Relaxed crystal structures

RbMg3Co2In6 (P6/mmm), relaxed in r2SCAN:
{"group": "P6/mmm", "cell": {"a": 9.138, "c": 3.739}, "sites": [["Rb", "1a", 0, 0, 0], ["Mg", "3f", 0.5, 0, 0], ["Co", "2c", "1/3", "2/3", 0], ["In", "6m", 0.208, 0.416, 0.5]]}

NaLi3Co2Ga6 (P6/mmm), no spin, relaxed in r2SCAN:
{"group": "P6/mmm", "cell": {"a": 8.472, "c": 2.792}, "sites": [["Na", "1a", 0, 0, 0], ["Li", "3f", 0.5, 0, 0], ["Co", "2c", "1/3", "2/3", 0], ["Ga", "6m", 0.1938, 0.3876, 0.5]]}

RbMg3Co2Tl6 (P6/mmm), relaxed in r2SCAN:
{"group": "P6/mmm", "cell": {"a": 9.408, "c": 3.826}, "sites": [["Rb", "1a", 0, 0, 0], ["Mg", "3f", 0.5, 0, 0], ["Co", "2c", "1/3", "2/3", 0], ["Tl", "6m", 0.207, 0.414, 0.5]]}

RbMn3Co2In6 (P6/mmm), relaxed in r2SCAN:
{"group": "P6/mmm", "cell": {"a": 8.702, "c": 3.871}, "sites": [["Rb", "1a", 0, 0, 0], ["Mn", "3f", 0.5, 0, 0], ["Co", "2c", "1/3", "2/3", 0], ["In", "6m", 0.2092, 0.4184, 0.5]]}

RbCo5In6 (P6/mmm), relaxed in r2SCAN:
{"group": "P6/mmm", "cell": {"a": 8.284, "c": 4.02}, "sites": [["Rb", "1a", 0, 0, 0], ["Co", "3f", 0.5, 0, 0], ["Co", "2c", "1/3", "2/3", 0], ["In", "6m", 0.2085, 0.417, 0.5]]}

SrCo5Ga6 (P6/mmm), relaxed in r2SCAN:
{"group": "P6/mmm", "cell": {"a": 7.856, "c": 3.483}, "sites": [["Sr", "1a", 0, 0, 0], ["Co", "3f", 0.5, 0, 0], ["Co", "2c", "1/3", "2/3", 0], ["Ga", "6m", 0.2036, 0.4072, 0.5]]}

BaCo5Ga6 (P6/mmm), relaxed in r2SCAN:
{"group": "P6/mmm", "cell": {"a": 7.737, "c": 3.814}, "sites": [["Ba", "1a", 0, 0, 0], ["Co", "3f", 0.5, 0, 0], ["Co", "2c", "1/3", "2/3", 0], ["Ga", "6m", 0.2123, 0.4246, 0.5]]}
